Relaxed structures: Fe3SnGe

Films of Fe3SnGe with (10-11) faces were cut to different thicknesses. Each has the bulk's composition, and bare surfaces. Indices refer to the conventional cell of the ordered crystal (R-3m). The in-plane lattice was held at the bulk's, and all atoms relaxed.

Fe3SnGe (R-3m), spin-polarized, relaxed in r2SCAN (doubtful):
{"group": "R-3m", "cell": {"a": 5.097, "c": 20.37}, "sites": [["Fe", "18h", 0.0065, 0.5032, 0.1129], ["Ge", "6c", 0, 0, 0.1161], ["Sn", "6c", 0, 0, 0.3317]]}

The (10-11) surface of Fe3SnGe (R-3m), 4.2 Å film, spin-polarized, relaxed in PBEsol:
10
Lattice="7.2072 0.0004 0 -1.7501 4.7075 0 0 0 16.2546" pbc="T T F"
Ge 2.274 0.845 6.392
Fe 1.301 3.163 6.643
Sn 6.043 2.247 7.307
Fe 4.259 0.285 7.759
Fe 3.411 2.566 7.759
Fe 1.198 1.743 8.496
Fe 0.296 4.17 8.496
Sn 4.871 4.49 8.948
Fe 2.405 3.573 9.611
Ge 3.183 1.183 9.862

The (10-11) surface of Fe3SnGe (R-3m), 4.2 Å film, spin-polarized, relaxed in r2SCAN (doubtful):
10
Lattice="7.401 0.0317 0 -1.7767 4.7791 0 0 0 16.2546" pbc="T T F"
Ge 2.397 0.891 6.32
Fe 1.17 3.155 6.457
Sn 6.142 2.283 7.3
Fe 4.35 0.247 7.8
Fe 3.455 2.655 7.8
Fe 1.262 1.84 8.455
Fe 0.381 4.211 8.455
Sn 5.095 4.614 8.955
Fe 2.666 3.711 9.798
Ge 3.216 1.196 9.934

The (10-11) surface of Fe3SnGe (R-3m), 8.5 Å film, spin-polarized, relaxed in PBEsol:
20
Lattice="7.2072 0.0004 0 -1.7501 4.7075 0 0 0 20.5033" pbc="T T F"
Ge 2.245 0.835 6.522
Fe 1.324 3.171 6.705
Sn 6.076 2.259 7.145
Fe 4.29 0.272 7.774
Fe 3.426 2.597 7.774
Fe 1.214 1.804 8.624
Fe 0.348 4.135 8.624
Sn 4.933 4.513 8.753
Ge 3.397 1.263 9.836
Fe 2.57 3.634 9.762
Fe 1.137 0.423 10.741
Ge 0.31 2.794 10.667
Sn 4.231 4.252 11.75
Fe 2.492 2.253 11.879
Fe 1.609 4.629 11.879
Fe 0.281 1.46 12.729
Fe -0.584 3.786 12.729
Sn 4.838 1.799 13.358
Fe 2.383 0.886 13.798
Ge 1.462 3.223 13.981

The (10-11) surface of Fe3SnGe (R-3m), 8.5 Å film, spin-polarized, relaxed in r2SCAN (doubtful):
20
Lattice="7.401 0.0317 0 -1.7767 4.7791 0 0 0 20.5033" pbc="T T F"
Ge 2.292 0.852 6.338
Fe 1.126 3.138 6.475
Sn 6.11 2.272 7.009
Fe 4.327 0.244 7.709
Fe 3.436 2.643 7.709
Fe 1.24 1.848 8.531
Fe 0.37 4.19 8.531
Sn 5.063 4.602 8.7
Ge 3.49 1.298 9.834
Fe 2.666 3.711 9.805
Fe 1.158 0.431 10.698
Ge 0.334 2.844 10.669
Sn 4.385 4.35 11.803
Fe 2.584 2.293 11.973
Fe 1.677 4.731 11.973
Fe 0.388 1.499 12.794
Fe -0.503 3.898 12.794
Sn 5.115 1.902 13.494
Fe 2.698 1.003 14.029
Ge 1.532 3.289 14.165

The (10-11) surface of Fe3SnGe (R-3m), 12.7 Å film, spin-polarized, relaxed in PBEsol:
30
Lattice="7.2072 0.0004 0 -1.7501 4.7075 0 0 0 24.7519" pbc="T T F"
Ge 2.241 0.833 6.528
Fe 1.302 3.163 6.705
Sn 6.06 2.253 7.124
Fe 4.288 0.261 7.762
Fe 3.417 2.603 7.762
Fe 1.219 1.813 8.64
Fe 0.358 4.131 8.64
Sn 4.953 4.52 8.705
Ge 3.39 1.26 9.822
Fe 2.57 3.634 9.769
Ge 0.365 2.815 10.737
Fe 1.177 0.438 10.757
Sn 4.287 4.273 11.616
Fe 2.536 2.257 11.931
Fe 1.645 4.655 11.931
Fe 0.312 1.431 12.821
Fe -0.58 3.828 12.821
Sn 4.877 1.813 13.136
Fe 2.529 0.94 13.995
Ge 1.591 3.271 14.015
Ge 0.316 0.118 14.93
Fe -0.613 2.451 14.983
Sn 4.211 1.565 16.047
Fe 1.599 1.954 16.112
Fe 0.737 4.272 16.112
Fe 6.626 1.117 16.99
Fe 5.746 3.483 16.99
Sn 3.104 3.833 17.628
Fe 0.654 2.922 18.046
Ge 1.466 0.545 18.224

The (10-11) surface of Fe3SnGe (R-3m), 12.7 Å film, spin-polarized, relaxed in r2SCAN (doubtful):
30
Lattice="7.401 0.0317 0 -1.7767 4.7791 0 0 0 24.7519" pbc="T T F"
Ge 2.259 0.84 6.276
Fe 1.084 3.123 6.425
Sn 6.071 2.257 6.951
Fe 4.284 0.223 7.657
Fe 3.389 2.63 7.657
Fe 1.195 1.835 8.49
Fe 0.326 4.171 8.49
Sn 5.042 4.594 8.605
Ge 3.441 1.279 9.769
Fe 2.619 3.694 9.759
Fe 1.159 0.431 10.686
Ge 0.339 2.846 10.665
Sn 4.398 4.355 11.601
Fe 2.592 2.302 11.944
Fe 1.69 4.73 11.944
Fe 0.346 1.467 12.807
Fe -0.557 3.895 12.807
Sn 5.039 1.873 13.15
Fe 2.653 0.986 14.066
Ge 1.696 3.35 14.087
Ge 0.371 0.138 14.983
Fe -0.584 2.503 14.993
Sn 4.395 1.634 16.147
Fe 1.709 2.026 16.262
Fe 0.841 4.362 16.262
Fe 6.929 1.226 17.095
Fe 6.047 3.598 17.095
Sn 3.365 3.971 17.801
Fe 0.951 3.073 18.327
Ge 1.554 0.578 18.476

The (10-11) surface of Fe3SnGe (R-3m), 17.0 Å film, spin-polarized, relaxed in PBEsol:
40
Lattice="7.2072 0.0004 0 -1.7501 4.7075 0 0 0 29.0005" pbc="T T F"
Ge 2.234 0.831 6.53
Fe 1.296 3.161 6.707
Sn 6.053 2.25 7.118
Fe 4.285 0.257 7.759
Fe 3.412 2.604 7.759
Fe 1.216 1.812 8.644
Fe 0.354 4.129 8.644
Sn 4.951 4.52 8.701
Ge 3.391 1.261 9.816
Fe 2.569 3.634 9.77
Ge 0.368 2.816 10.742
Fe 1.179 0.439 10.763
Sn 4.291 4.274 11.61
Fe 2.537 2.255 11.929
Fe 1.644 4.658 11.929
Fe 0.321 1.43 12.837
Fe -0.573 3.835 12.837
Sn 4.904 1.823 13.086
Fe 2.533 0.942 13.998
Ge 1.59 3.27 14.011
Ge 0.366 0.136 14.989
Fe -0.577 2.465 15.003
Sn 4.259 1.583 15.914
Fe 1.635 1.977 16.163
Fe 0.779 4.279 16.163
Fe 6.626 1.152 17.071
Fe 5.769 3.457 17.071
Sn 3.123 3.84 17.391
Fe 0.777 2.968 18.237
Ge 1.589 0.591 18.259
Ge 5.773 2.146 19.185
Fe 4.844 4.48 19.231
Sn 2.462 3.594 20.299
Fe 0.741 1.594 20.357
Fe -0.148 3.984 20.357
Fe 5.751 0.802 21.242
Fe 4.879 3.15 21.242
Sn 3.111 1.156 21.882
Fe 0.66 0.245 22.294
Ge -0.278 2.576 22.47

The (10-11) surface of Fe3SnGe (R-3m), 17.0 Å film, spin-polarized, relaxed in r2SCAN (doubtful):
40
Lattice="7.401 0.0317 0 -1.7767 4.7791 0 0 0 29.0005" pbc="T T F"
Ge 2.238 0.832 6.24
Fe 1.066 3.116 6.387
Sn 6.053 2.251 6.914
Fe 4.264 0.214 7.622
Fe 3.368 2.624 7.622
Fe 1.172 1.828 8.456
Fe 0.305 4.161 8.456
Sn 5.025 4.588 8.566
Ge 3.416 1.27 9.724
Fe 2.601 3.687 9.729
Ge 0.317 2.838 10.632
Fe 1.147 0.426 10.672
Sn 4.381 4.349 11.555
Fe 2.571 2.291 11.894
Fe 1.667 4.724 11.894
Fe 0.307 1.454 12.787
Fe -0.595 3.879 12.787
Sn 5.028 1.869 13.06
Fe 2.613 0.971 14.008
Ge 1.655 3.335 14.021
Ge 0.369 0.137 14.979
Fe -0.589 2.501 14.992
Sn 4.396 1.634 15.941
Fe 1.717 2.018 16.213
Fe 0.842 4.372 16.213
Fe 6.853 1.213 17.107
Fe 5.981 3.559 17.107
Sn 3.267 3.934 17.446
Fe 0.877 3.046 18.328
Ge 1.707 0.635 18.369
Ge 6.009 2.234 19.277
Fe 5.047 4.596 19.272
Sn 2.623 3.695 20.434
Fe 0.851 1.644 20.544
Fe -0.058 4.09 20.544
Fe 6.056 0.88 21.379
Fe 5.161 3.29 21.379
Sn 3.371 1.253 22.086
Fe 0.958 0.356 22.614
Ge -0.214 2.64 22.761
